Relaxed structures from a DFT study of these cases:
- a 2-atom Co cluster on Ag(111)
- a single Co adatom on Ag(111)
- a 3-atom Co cluster on Ag(111)
- a 4-atom Co cluster on Ag(111)
- a 5-atom Co cluster on Ag(111)
- a 6-atom Co cluster on Ag(111)

They can include metastable forms and reference structures, such as a clean host or a free molecule. Learned potentials proposed many of the starting structures, and made any amorphous part.

A slab (Ag64Co, net moment 2.1 μB), relaxed in r2SCAN+rVV10 with the first 32 atoms held:
65
Lattice="11.5315 0 0 5.7657 9.9866 0 0 0 25.6" pbc="T T F"
Ag 1.441 0.832 2
Ag 4.324 0.832 2
Ag 7.207 0.832 2
Ag 10.09 0.832 2
Ag 2.883 3.329 2
Ag 5.766 3.329 2
Ag 8.649 3.329 2
Ag 11.532 3.329 2
Ag 4.324 5.826 2
Ag 7.207 5.826 2
Ag 10.09 5.826 2
Ag 12.973 5.826 2
Ag 5.766 8.322 2
Ag 8.649 8.322 2
Ag 11.532 8.322 2
Ag 14.414 8.322 2
Ag 2.883 1.664 4.354
Ag 5.766 1.664 4.354
Ag 8.649 1.664 4.354
Ag 11.532 1.664 4.354
Ag 4.324 4.161 4.354
Ag 7.207 4.161 4.354
Ag 10.09 4.161 4.354
Ag 12.973 4.161 4.354
Ag 5.766 6.658 4.354
Ag 8.649 6.658 4.354
Ag 11.532 6.658 4.354
Ag 14.414 6.658 4.354
Ag 7.207 9.154 4.354
Ag 10.09 9.154 4.354
Ag 12.973 9.154 4.354
Ag 15.856 9.154 4.354
Ag 2.882 -0.001 6.665
Ag 5.768 0.001 6.67
Ag 8.647 0 6.666
Ag 11.527 0.001 6.67
Ag 4.326 2.497 6.68
Ag 7.207 2.495 6.666
Ag 10.088 2.495 6.666
Ag 12.968 2.497 6.68
Ag 2.881 4.992 6.672
Ag 5.765 4.989 6.68
Ag 8.647 4.989 6.67
Ag 11.529 4.989 6.68
Ag 7.206 7.489 6.665
Ag 10.089 7.489 6.665
Ag 12.974 7.491 6.68
Ag 15.852 7.491 6.68
Ag 1.452 0.829 9.006
Ag 4.31 0.829 9.006
Ag 7.161 0.805 9
Ag 10.133 0.805 9
Ag 2.881 3.331 9.011
Ag 5.772 3.322 9.031
Ag 11.52 3.322 9.031
Ag 8.646 3.379 9
Ag 4.319 5.822 9.011
Ag 7.2 5.836 9.006
Ag 10.093 5.836 9.006
Ag 12.974 5.822 9.011
Ag 5.772 8.31 9.006
Ag 8.647 8.321 9.004
Ag 11.522 8.311 9.006
Ag 14.412 8.331 9.031
Co 8.648 1.663 10.9

A slab (Ag64Co, net moment 2.1 μB), relaxed in r2SCAN+rVV10 with the first 32 atoms held:
65
Lattice="11.5315 0 0 5.7657 9.9866 0 0 0 25.6" pbc="T T F"
Ag 1.441 0.832 2
Ag 4.324 0.832 2
Ag 7.207 0.832 2
Ag 10.09 0.832 2
Ag 2.883 3.329 2
Ag 5.766 3.329 2
Ag 8.649 3.329 2
Ag 11.532 3.329 2
Ag 4.324 5.826 2
Ag 7.207 5.826 2
Ag 10.09 5.826 2
Ag 12.973 5.826 2
Ag 5.766 8.322 2
Ag 8.649 8.322 2
Ag 11.532 8.322 2
Ag 14.414 8.322 2
Ag 2.883 1.664 4.354
Ag 5.766 1.664 4.354
Ag 8.649 1.664 4.354
Ag 11.532 1.664 4.354
Ag 4.324 4.161 4.354
Ag 7.207 4.161 4.354
Ag 10.09 4.161 4.354
Ag 12.973 4.161 4.354
Ag 5.766 6.658 4.354
Ag 8.649 6.658 4.354
Ag 11.532 6.658 4.354
Ag 14.414 6.658 4.354
Ag 7.207 9.154 4.354
Ag 10.09 9.154 4.354
Ag 12.973 9.154 4.354
Ag 15.856 9.154 4.354
Ag 4.324 2.495 6.673
Ag 7.21 2.493 6.674
Ag 10.085 2.493 6.673
Ag 12.971 2.495 6.674
Ag 5.766 4.993 6.668
Ag 8.647 4.989 6.676
Ag 11.528 4.993 6.668
Ag 14.413 4.993 6.674
Ag 7.202 7.491 6.677
Ag 10.092 7.491 6.677
Ag 12.972 7.493 6.673
Ag 15.854 7.493 6.673
Ag 8.647 9.984 6.668
Ag 11.534 9.984 6.674
Ag 14.413 9.985 6.661
Ag 17.292 9.984 6.674
Ag 1.451 0.831 9.005
Ag 4.311 0.831 9.005
Ag 7.164 0.856 9.002
Ag 10.13 0.856 9.001
Ag 2.881 3.327 9.011
Ag 5.758 3.337 9.005
Ag 8.647 3.321 9.032
Ag 11.536 3.338 9.005
Ag 4.328 5.813 9.005
Ag 7.207 5.826 9.008
Ag 10.086 5.826 9.008
Ag 12.965 5.813 9.005
Ag 5.757 8.325 9.033
Ag 8.646 8.319 9.008
Ag 11.536 8.325 9.033
Ag 14.412 8.27 8.999
Co 14.414 9.981 10.904

A slab (Ag64Co, net moment 2.1 μB), relaxed in RPBE with the first 32 atoms held:
65
Lattice="11.9102 0 0 5.9551 10.3145 0 0 0 26.4407" pbc="T T F"
Ag 1.488 0.859 2.066
Ag 4.466 0.859 2.066
Ag 7.444 0.859 2.066
Ag 10.421 0.859 2.066
Ag 2.978 3.438 2.066
Ag 5.955 3.438 2.066
Ag 8.933 3.438 2.066
Ag 11.911 3.438 2.066
Ag 4.466 6.017 2.066
Ag 7.444 6.017 2.066
Ag 10.421 6.017 2.066
Ag 13.399 6.017 2.066
Ag 5.955 8.595 2.066
Ag 8.933 8.595 2.066
Ag 11.911 8.595 2.066
Ag 14.887 8.595 2.066
Ag 2.978 1.719 4.497
Ag 5.955 1.719 4.497
Ag 8.933 1.719 4.497
Ag 11.911 1.719 4.497
Ag 4.466 4.298 4.497
Ag 7.444 4.298 4.497
Ag 10.421 4.298 4.497
Ag 13.399 4.298 4.497
Ag 5.955 6.877 4.497
Ag 8.933 6.877 4.497
Ag 11.911 6.877 4.497
Ag 14.887 6.877 4.497
Ag 7.444 9.455 4.497
Ag 10.421 9.455 4.497
Ag 13.399 9.455 4.497
Ag 16.377 9.455 4.497
Ag 2.978 0 6.876
Ag 5.966 0.006 6.89
Ag 8.933 0.003 6.883
Ag 11.9 0.006 6.89
Ag 4.47 2.58 6.893
Ag 7.447 2.577 6.883
Ag 10.418 2.577 6.883
Ag 13.395 2.58 6.893
Ag 8.933 5.145 6.89
Ag 2.978 5.157 6.884
Ag 5.956 5.154 6.893
Ag 11.909 5.154 6.893
Ag 7.444 7.736 6.876
Ag 10.421 7.736 6.876
Ag 13.402 7.738 6.893
Ag 16.374 7.738 6.893
Ag 7.403 0.836 9.311
Ag 10.462 0.836 9.311
Ag 1.502 0.857 9.292
Ag 4.453 0.857 9.292
Ag 2.977 3.442 9.3
Ag 5.963 3.433 9.32
Ag 11.902 3.433 9.32
Ag 8.933 3.485 9.311
Ag 4.463 6.015 9.3
Ag 7.439 6.029 9.292
Ag 10.426 6.029 9.292
Ag 13.402 6.015 9.3
Ag 5.964 8.585 9.292
Ag 8.933 8.595 9.292
Ag 11.902 8.585 9.292
Ag 14.888 8.604 9.32
Co 8.933 1.719 11.252

A slab (Ag64Co2, net moment 4.3 μB), relaxed in r2SCAN+rVV10 with the first 32 atoms held:
66
Lattice="11.5315 0 0 5.7657 9.9866 0 0 0 25.6" pbc="T T F"
Ag 1.441 0.832 2
Ag 4.324 0.832 2
Ag 7.207 0.832 2
Ag 10.09 0.832 2
Ag 2.883 3.329 2
Ag 5.766 3.329 2
Ag 8.649 3.329 2
Ag 11.532 3.329 2
Ag 4.324 5.826 2
Ag 7.207 5.826 2
Ag 10.09 5.826 2
Ag 12.973 5.826 2
Ag 5.766 8.322 2
Ag 8.649 8.322 2
Ag 11.532 8.322 2
Ag 14.414 8.322 2
Ag 2.883 1.664 4.354
Ag 5.766 1.664 4.354
Ag 8.649 1.664 4.354
Ag 11.532 1.664 4.354
Ag 4.324 4.161 4.354
Ag 7.207 4.161 4.354
Ag 10.09 4.161 4.354
Ag 12.973 4.161 4.354
Ag 5.766 6.658 4.354
Ag 8.649 6.658 4.354
Ag 11.532 6.658 4.354
Ag 14.414 6.658 4.354
Ag 7.207 9.154 4.354
Ag 10.09 9.154 4.354
Ag 12.973 9.154 4.354
Ag 15.856 9.154 4.354
Ag 2.886 0.001 6.67
Ag 4.323 2.5 6.669
Ag 7.21 2.501 6.683
Ag 10.098 2.493 6.67
Ag 12.975 2.507 6.664
Ag 5.755 4.989 6.651
Ag 8.669 4.987 6.653
Ag 11.526 5.005 6.684
Ag 14.418 5.005 6.678
Ag 4.336 7.49 6.687
Ag 7.209 7.493 6.658
Ag 10.091 7.485 6.681
Ag 12.979 7.496 6.686
Ag 5.772 9.977 6.682
Ag 11.533 9.984 6.678
Ag 14.42 9.985 6.677
Ag 7.213 5.735 8.889
Ag 4.33 0.849 9.005
Ag 7.21 0.824 9.009
Ag 10.093 0.838 9.007
Ag 1.442 0.864 9
Ag 2.88 3.34 9.007
Ag 5.754 3.313 9.019
Ag 8.666 3.308 9.015
Ag 11.533 3.34 9.005
Ag 4.311 5.824 9.046
Ag 12.967 5.83 9.011
Ag 11.527 8.322 9.026
Ag 14.422 8.323 9.026
Ag 8.658 8.381 8.998
Ag 10.085 5.831 9.079
Ag 5.773 8.359 9.053
Co 5.995 6.596 10.961
Co 8.347 6.747 10.961

A slab (Ag64Co2, net moment 4.3 μB), relaxed in r2SCAN+rVV10 with the first 32 atoms held:
66
Lattice="11.5315 0 0 5.7657 9.9866 0 0 0 25.6" pbc="T T F"
Ag 1.441 0.832 2
Ag 4.324 0.832 2
Ag 7.207 0.832 2
Ag 10.09 0.832 2
Ag 2.883 3.329 2
Ag 5.766 3.329 2
Ag 8.649 3.329 2
Ag 11.532 3.329 2
Ag 4.324 5.826 2
Ag 7.207 5.826 2
Ag 10.09 5.826 2
Ag 12.973 5.826 2
Ag 5.766 8.322 2
Ag 8.649 8.322 2
Ag 11.532 8.322 2
Ag 14.414 8.322 2
Ag 2.883 1.664 4.354
Ag 5.766 1.664 4.354
Ag 8.649 1.664 4.354
Ag 11.532 1.664 4.354
Ag 4.324 4.161 4.354
Ag 7.207 4.161 4.354
Ag 10.09 4.161 4.354
Ag 12.973 4.161 4.354
Ag 5.766 6.658 4.354
Ag 8.649 6.658 4.354
Ag 11.532 6.658 4.354
Ag 14.414 6.658 4.354
Ag 7.207 9.154 4.354
Ag 10.09 9.154 4.354
Ag 12.973 9.154 4.354
Ag 15.856 9.154 4.354
Ag 15.835 7.476 6.643
Ag 0.005 0.004 6.662
Ag 2.877 0.002 6.68
Ag 5.769 -0.001 6.672
Ag 8.657 0 6.682
Ag 1.44 2.487 6.678
Ag 4.327 2.5 6.671
Ag 7.209 2.496 6.676
Ag 10.089 2.491 6.678
Ag 2.878 4.985 6.668
Ag 5.774 5.001 6.688
Ag 8.64 4.999 6.686
Ag 11.523 4.986 6.675
Ag 7.216 7.486 6.653
Ag 10.091 7.49 6.668
Ag 12.969 7.487 6.67
Ag 5.694 8.256 8.888
Ag 1.467 0.848 9.049
Ag 4.346 0.843 9.003
Ag 7.216 0.835 9.009
Ag 10.087 0.84 9.047
Ag 2.886 3.326 9.006
Ag 5.773 3.327 9.007
Ag 8.648 3.329 9.006
Ag 11.531 3.325 9.022
Ag 4.305 5.796 9.018
Ag 10.087 5.825 9.025
Ag 12.965 5.817 9.003
Ag 8.699 8.333 8.996
Ag 11.545 8.323 9.005
Ag 14.396 8.318 9.022
Ag 7.209 5.822 9.083
Co 7.145 7.777 10.968
Co 5.835 9.728 10.964

A slab (Ag64Co2, net moment 4.1 μB), relaxed in RPBE with the first 32 atoms held:
66
Lattice="11.9102 0 0 5.9551 10.3145 0 0 0 26.4407" pbc="T T F"
Ag 1.488 0.859 2.066
Ag 4.466 0.859 2.066
Ag 7.444 0.859 2.066
Ag 10.421 0.859 2.066
Ag 2.978 3.438 2.066
Ag 5.955 3.438 2.066
Ag 8.933 3.438 2.066
Ag 11.911 3.438 2.066
Ag 4.466 6.017 2.066
Ag 7.444 6.017 2.066
Ag 10.421 6.017 2.066
Ag 13.399 6.017 2.066
Ag 5.955 8.595 2.066
Ag 8.933 8.595 2.066
Ag 11.911 8.595 2.066
Ag 14.887 8.595 2.066
Ag 2.978 1.719 4.497
Ag 5.955 1.719 4.497
Ag 8.933 1.719 4.497
Ag 11.911 1.719 4.497
Ag 4.466 4.298 4.497
Ag 7.444 4.298 4.497
Ag 10.421 4.298 4.497
Ag 13.399 4.298 4.497
Ag 5.955 6.877 4.497
Ag 8.933 6.877 4.497
Ag 11.911 6.877 4.497
Ag 14.887 6.877 4.497
Ag 7.444 9.455 4.497
Ag 10.421 9.455 4.497
Ag 13.399 9.455 4.497
Ag 16.377 9.455 4.497
Ag 4.458 2.579 6.879
Ag 7.442 2.58 6.894
Ag 10.429 2.573 6.879
Ag 13.396 2.59 6.874
Ag 5.939 5.149 6.86
Ag 8.949 5.149 6.863
Ag 11.895 5.173 6.905
Ag 14.894 5.173 6.898
Ag 4.479 7.732 6.903
Ag 7.445 7.735 6.875
Ag 10.415 7.73 6.899
Ag 13.402 7.741 6.896
Ag 5.96 10.296 6.901
Ag 8.931 10.309 6.886
Ag 11.907 10.311 6.887
Ag 14.891 10.311 6.887
Ag 7.444 5.893 9.166
Ag 7.446 0.847 9.294
Ag 1.488 0.896 9.284
Ag 4.47 0.876 9.288
Ag 10.425 0.863 9.293
Ag 5.933 3.412 9.308
Ag 8.952 3.406 9.299
Ag 2.971 3.457 9.293
Ag 11.907 3.457 9.293
Ag 13.389 6.022 9.297
Ag 11.909 8.595 9.307
Ag 14.898 8.593 9.309
Ag 8.948 8.66 9.309
Ag 4.476 6.021 9.371
Ag 10.379 6.036 9.409
Ag 5.964 8.624 9.362
Co 6.293 6.834 11.323
Co 8.47 7.006 11.3

A slab (Ag64Co3, net moment 6.6 μB), relaxed in r2SCAN+rVV10 with the first 32 atoms held:
67
Lattice="11.5315 0 0 5.7657 9.9866 0 0 0 25.6" pbc="T T F"
Ag 1.441 0.832 2
Ag 4.324 0.832 2
Ag 7.207 0.832 2
Ag 10.09 0.832 2
Ag 2.883 3.329 2
Ag 5.766 3.329 2
Ag 8.649 3.329 2
Ag 11.532 3.329 2
Ag 4.324 5.826 2
Ag 7.207 5.826 2
Ag 10.09 5.826 2
Ag 12.973 5.826 2
Ag 5.766 8.322 2
Ag 8.649 8.322 2
Ag 11.532 8.322 2
Ag 14.414 8.322 2
Ag 2.883 1.664 4.354
Ag 5.766 1.664 4.354
Ag 8.649 1.664 4.354
Ag 11.532 1.664 4.354
Ag 4.324 4.161 4.354
Ag 7.207 4.161 4.354
Ag 10.09 4.161 4.354
Ag 12.973 4.161 4.354
Ag 5.766 6.658 4.354
Ag 8.649 6.658 4.354
Ag 11.532 6.658 4.354
Ag 14.414 6.658 4.354
Ag 7.207 9.154 4.354
Ag 10.09 9.154 4.354
Ag 12.973 9.154 4.354
Ag 15.856 9.154 4.354
Ag 12.976 2.536 6.637
Ag 8.685 9.971 6.637
Ag 17.269 9.969 6.637
Ag 5.797 0.007 6.662
Ag 8.681 0.006 6.711
Ag 4.308 2.512 6.703
Ag 7.206 2.5 6.689
Ag 10.092 2.475 6.703
Ag 2.876 4.968 6.711
Ag 5.773 4.999 6.689
Ag 8.654 4.99 6.689
Ag 11.517 5.017 6.661
Ag 4.318 7.465 6.661
Ag 7.233 7.502 6.702
Ag 10.076 7.515 6.711
Ag 12.977 7.492 6.677
Ag 1.447 0.835 8.762
Ag 4.428 0.822 8.976
Ag 7.272 0.838 9.019
Ag 5.769 3.327 9.029
Ag 8.659 3.332 9.03
Ag 11.498 3.423 8.975
Ag 4.303 5.775 9.018
Ag 7.21 5.832 9.029
Ag 12.972 5.833 9.02
Ag 10.064 5.878 9.018
Ag 5.711 8.246 8.975
Ag 11.545 8.328 9.02
Ag 14.419 8.316 9.02
Ag 10.172 0.829 9.235
Ag 2.846 3.27 9.238
Ag 8.623 8.393 9.233
Co 2.8 0.995 10.975
Co 12.162 1.927 10.974
Co 6.676 9.57 10.973

A slab (Ag64Co3, net moment 6.6 μB), relaxed in r2SCAN+rVV10 with the first 32 atoms held:
67
Lattice="11.5315 0 0 5.7657 9.9866 0 0 0 25.6" pbc="T T F"
Ag 1.441 0.832 2
Ag 4.324 0.832 2
Ag 7.207 0.832 2
Ag 10.09 0.832 2
Ag 2.883 3.329 2
Ag 5.766 3.329 2
Ag 8.649 3.329 2
Ag 11.532 3.329 2
Ag 4.324 5.826 2
Ag 7.207 5.826 2
Ag 10.09 5.826 2
Ag 12.973 5.826 2
Ag 5.766 8.322 2
Ag 8.649 8.322 2
Ag 11.532 8.322 2
Ag 14.414 8.322 2
Ag 2.883 1.664 4.354
Ag 5.766 1.664 4.354
Ag 8.649 1.664 4.354
Ag 11.532 1.664 4.354
Ag 4.324 4.161 4.354
Ag 7.207 4.161 4.354
Ag 10.09 4.161 4.354
Ag 12.973 4.161 4.354
Ag 5.766 6.658 4.354
Ag 8.649 6.658 4.354
Ag 11.532 6.658 4.354
Ag 14.414 6.658 4.354
Ag 7.207 9.154 4.354
Ag 10.09 9.154 4.354
Ag 12.973 9.154 4.354
Ag 15.856 9.154 4.354
Ag 4.322 2.534 6.633
Ag 8.615 9.965 6.633
Ag 11.564 9.968 6.633
Ag 0.029 0.002 6.709
Ag 8.677 0.003 6.656
Ag 1.437 2.47 6.699
Ag 7.185 2.511 6.7
Ag 10.083 2.496 6.685
Ag 5.752 4.965 6.708
Ag 8.65 4.997 6.684
Ag 11.532 4.987 6.684
Ag 14.394 5.016 6.656
Ag 4.323 7.489 6.676
Ag 7.194 7.461 6.656
Ag 10.112 7.5 6.7
Ag 12.954 7.514 6.709
Ag 4.322 0.83 8.754
Ag 7.306 0.818 8.965
Ag 10.151 0.834 9.013
Ag 8.645 3.323 9.022
Ag 11.532 3.328 9.022
Ag 2.839 3.421 8.965
Ag 4.315 5.827 9.019
Ag 7.176 5.767 9.013
Ag 10.084 5.826 9.022
Ag 12.936 5.877 9.013
Ag 8.585 8.238 8.965
Ag 5.764 8.313 9.018
Ag 14.418 8.325 9.019
Ag 1.521 0.828 9.246
Ag 5.72 3.257 9.245
Ag 11.49 8.393 9.246
Co 5.684 0.868 10.971
Co 3.608 1.991 10.971
Co 9.439 9.618 10.97

A slab (Ag64Co3, net moment 5.9 μB), relaxed in RPBE with the first 32 atoms held:
67
Lattice="11.9102 0 0 5.9551 10.3145 0 0 0 26.4407" pbc="T T F"
Ag 1.488 0.859 2.066
Ag 4.466 0.859 2.066
Ag 7.444 0.859 2.066
Ag 10.421 0.859 2.066
Ag 2.978 3.438 2.066
Ag 5.955 3.438 2.066
Ag 8.933 3.438 2.066
Ag 11.911 3.438 2.066
Ag 4.466 6.017 2.066
Ag 7.444 6.017 2.066
Ag 10.421 6.017 2.066
Ag 13.399 6.017 2.066
Ag 5.955 8.595 2.066
Ag 8.933 8.595 2.066
Ag 11.911 8.595 2.066
Ag 14.887 8.595 2.066
Ag 2.978 1.719 4.497
Ag 5.955 1.719 4.497
Ag 8.933 1.719 4.497
Ag 11.911 1.719 4.497
Ag 4.466 4.298 4.497
Ag 7.444 4.298 4.497
Ag 10.421 4.298 4.497
Ag 13.399 4.298 4.497
Ag 5.955 6.877 4.497
Ag 8.933 6.877 4.497
Ag 11.911 6.877 4.497
Ag 14.887 6.877 4.497
Ag 7.444 9.455 4.497
Ag 10.421 9.455 4.497
Ag 13.399 9.455 4.497
Ag 16.377 9.455 4.497
Ag 13.393 2.628 6.831
Ag 8.979 10.295 6.831
Ag 17.825 10.284 6.831
Ag 5.986 0.008 6.88
Ag 8.965 0.004 6.926
Ag 10.426 2.548 6.924
Ag 4.438 2.59 6.924
Ag 7.441 2.58 6.897
Ag 2.965 5.127 6.926
Ag 5.958 5.159 6.897
Ag 8.933 5.154 6.897
Ag 11.888 5.18 6.88
Ag 4.458 7.705 6.88
Ag 13.399 7.736 6.891
Ag 7.468 7.755 6.925
Ag 10.402 7.761 6.926
Ag 1.488 0.859 8.973
Ag 4.572 0.848 9.289
Ag 7.519 0.861 9.305
Ag 5.951 3.431 9.309
Ag 8.94 3.438 9.309
Ag 11.867 3.535 9.289
Ag 4.43 5.951 9.305
Ag 7.44 6.024 9.309
Ag 13.392 6.016 9.308
Ag 10.382 6.081 9.305
Ag 5.892 8.509 9.29
Ag 11.913 8.601 9.308
Ag 14.892 8.59 9.309
Ag 10.536 0.86 9.62
Ag 2.921 3.339 9.62
Ag 8.874 8.695 9.619
Co 2.791 0.87 11.271
Co 12.747 1.987 11.271
Co 6.795 10.044 11.271

A slab (Ag64Co4, net moment 8.5 μB), relaxed in r2SCAN+rVV10 with the first 32 atoms held:
68
Lattice="11.5315 0 0 5.7657 9.9866 0 0 0 25.6" pbc="T T F"
Ag 1.441 0.832 2
Ag 4.324 0.832 2
Ag 7.207 0.832 2
Ag 10.09 0.832 2
Ag 2.883 3.329 2
Ag 5.766 3.329 2
Ag 8.649 3.329 2
Ag 11.532 3.329 2
Ag 4.324 5.826 2
Ag 7.207 5.826 2
Ag 10.09 5.826 2
Ag 12.973 5.826 2
Ag 5.766 8.322 2
Ag 8.649 8.322 2
Ag 11.532 8.322 2
Ag 14.414 8.322 2
Ag 2.883 1.664 4.354
Ag 5.766 1.664 4.354
Ag 8.649 1.664 4.354
Ag 11.532 1.664 4.354
Ag 4.324 4.161 4.354
Ag 7.207 4.161 4.354
Ag 10.09 4.161 4.354
Ag 12.973 4.161 4.354
Ag 5.766 6.658 4.354
Ag 8.649 6.658 4.354
Ag 11.532 6.658 4.354
Ag 14.414 6.658 4.354
Ag 7.207 9.154 4.354
Ag 10.09 9.154 4.354
Ag 12.973 9.154 4.354
Ag 15.856 9.154 4.354
Ag 2.89 0.033 6.641
Ag 7.185 7.475 6.642
Ag 10.123 7.475 6.642
Ag 5.767 0.01 6.675
Ag 8.651 0.003 6.693
Ag 1.444 2.483 6.702
Ag 4.325 2.503 6.689
Ag 7.209 2.503 6.682
Ag 10.091 2.503 6.694
Ag 5.767 5.002 6.694
Ag 8.642 5.001 6.686
Ag 11.546 4.985 6.678
Ag 14.402 5.002 6.692
Ag 4.331 7.499 6.69
Ag 12.982 7.485 6.684
Ag 5.782 9.985 6.702
Ag 8.653 8.332 8.796
Ag 10.111 0.83 9.033
Ag 7.225 0.866 9.03
Ag 2.884 3.342 9.025
Ag 5.762 3.341 9.019
Ag 8.643 3.329 9.034
Ag 11.554 3.309 9.04
Ag 10.098 5.738 8.991
Ag 4.308 5.827 9.022
Ag 14.426 8.324 9.037
Ag 11.6 8.399 8.998
Ag 1.464 0.827 9.119
Ag 4.335 0.857 9.072
Ag 7.195 5.831 9.105
Ag 12.947 5.841 9.112
Ag 5.747 8.314 9.071
Co 8.823 6.916 11.019
Co 7.494 8.856 11.031
Co 11.168 6.926 11.065
Co 9.908 8.987 11.06

A slab (Ag64Co4, net moment 8.6 μB), relaxed in r2SCAN+rVV10 with the first 32 atoms held:
68
Lattice="11.5315 0 0 5.7657 9.9866 0 0 0 25.6" pbc="T T F"
Ag 1.441 0.832 2
Ag 4.324 0.832 2
Ag 7.207 0.832 2
Ag 10.09 0.832 2
Ag 2.883 3.329 2
Ag 5.766 3.329 2
Ag 8.649 3.329 2
Ag 11.532 3.329 2
Ag 4.324 5.826 2
Ag 7.207 5.826 2
Ag 10.09 5.826 2
Ag 12.973 5.826 2
Ag 5.766 8.322 2
Ag 8.649 8.322 2
Ag 11.532 8.322 2
Ag 14.414 8.322 2
Ag 2.883 1.664 4.354
Ag 5.766 1.664 4.354
Ag 8.649 1.664 4.354
Ag 11.532 1.664 4.354
Ag 4.324 4.161 4.354
Ag 7.207 4.161 4.354
Ag 10.09 4.161 4.354
Ag 12.973 4.161 4.354
Ag 5.766 6.658 4.354
Ag 8.649 6.658 4.354
Ag 11.532 6.658 4.354
Ag 14.414 6.658 4.354
Ag 7.207 9.154 4.354
Ag 10.09 9.154 4.354
Ag 12.973 9.154 4.354
Ag 15.856 9.154 4.354
Ag 12.976 2.53 6.648
Ag 8.679 9.975 6.632
Ag 17.278 9.973 6.639
Ag 5.765 0.012 6.689
Ag 4.322 2.5 6.704
Ag 7.228 2.503 6.7
Ag 10.097 2.493 6.686
Ag 2.889 4.987 6.694
Ag 5.772 4.995 6.685
Ag 8.657 4.979 6.7
Ag 11.526 5.013 6.667
Ag 4.333 7.489 6.688
Ag 7.215 7.499 6.706
Ag 10.076 7.499 6.7
Ag 12.969 7.49 6.684
Ag 14.404 9.981 6.668
Ag 1.454 0.826 8.8
Ag 7.209 0.835 9.035
Ag 10.037 0.755 8.992
Ag 5.792 3.333 9.021
Ag 11.543 3.429 8.994
Ag 4.343 5.819 9.018
Ag 7.22 5.822 9.023
Ag 12.989 5.836 9.032
Ag 10.08 5.854 9.037
Ag 11.527 8.33 9.033
Ag 14.407 8.293 9.027
Ag 4.358 0.839 9.071
Ag 2.904 3.332 9.119
Ag 8.69 3.318 9.117
Ag 5.765 8.308 9.081
Ag 8.646 8.339 9.125
Co 2.615 0.321 11.041
Co 12.8 2.248 11.027
Co 0.198 0.179 11.071
Co 10.459 2.225 11.065

A slab (Ag64Co4, net moment 8.7 μB), relaxed in r2SCAN+rVV10 with the first 32 atoms held:
68
Lattice="11.5315 0 0 5.7657 9.9866 0 0 0 25.6" pbc="T T F"
Ag 1.441 0.832 2
Ag 4.324 0.832 2
Ag 7.207 0.832 2
Ag 10.09 0.832 2
Ag 2.883 3.329 2
Ag 5.766 3.329 2
Ag 8.649 3.329 2
Ag 11.532 3.329 2
Ag 4.324 5.826 2
Ag 7.207 5.826 2
Ag 10.09 5.826 2
Ag 12.973 5.826 2
Ag 5.766 8.322 2
Ag 8.649 8.322 2
Ag 11.532 8.322 2
Ag 14.414 8.322 2
Ag 2.883 1.664 4.354
Ag 5.766 1.664 4.354
Ag 8.649 1.664 4.354
Ag 11.532 1.664 4.354
Ag 4.324 4.161 4.354
Ag 7.207 4.161 4.354
Ag 10.09 4.161 4.354
Ag 12.973 4.161 4.354
Ag 5.766 6.658 4.354
Ag 8.649 6.658 4.354
Ag 11.532 6.658 4.354
Ag 14.414 6.658 4.354
Ag 7.207 9.154 4.354
Ag 10.09 9.154 4.354
Ag 12.973 9.154 4.354
Ag 15.856 9.154 4.354
Ag 5.769 0.01 6.666
Ag 8.644 0.014 6.659
Ag 4.323 2.497 6.678
Ag 7.206 2.486 6.688
Ag 10.09 2.498 6.68
Ag 12.972 2.504 6.685
Ag 2.893 4.992 6.665
Ag 5.759 4.993 6.685
Ag 8.652 4.995 6.684
Ag 11.519 4.992 6.667
Ag 4.33 7.478 6.663
Ag 7.204 7.487 6.68
Ag 10.079 7.481 6.662
Ag 12.969 7.489 6.655
Ag 8.654 9.981 6.684
Ag 17.289 9.981 6.685
Ag 12.979 5.753 8.945
Ag 11.453 8.353 8.944
Ag 14.472 8.368 8.93
Ag 1.438 0.833 9.007
Ag 4.32 0.845 9.023
Ag 10.091 0.847 9.025
Ag 2.893 3.323 9.028
Ag 5.77 3.322 9.016
Ag 8.642 3.327 9.013
Ag 11.519 3.328 9.029
Ag 7.202 5.817 9.014
Ag 5.769 8.314 9.029
Ag 8.626 8.316 9.023
Ag 7.208 0.822 9.097
Ag 4.331 5.818 9.087
Ag 10.077 5.824 9.082
Co 11.742 6.749 11.015
Co 14.204 6.822 11.005
Co 12.952 8.845 11.032
Co 12.876 7.462 12.852
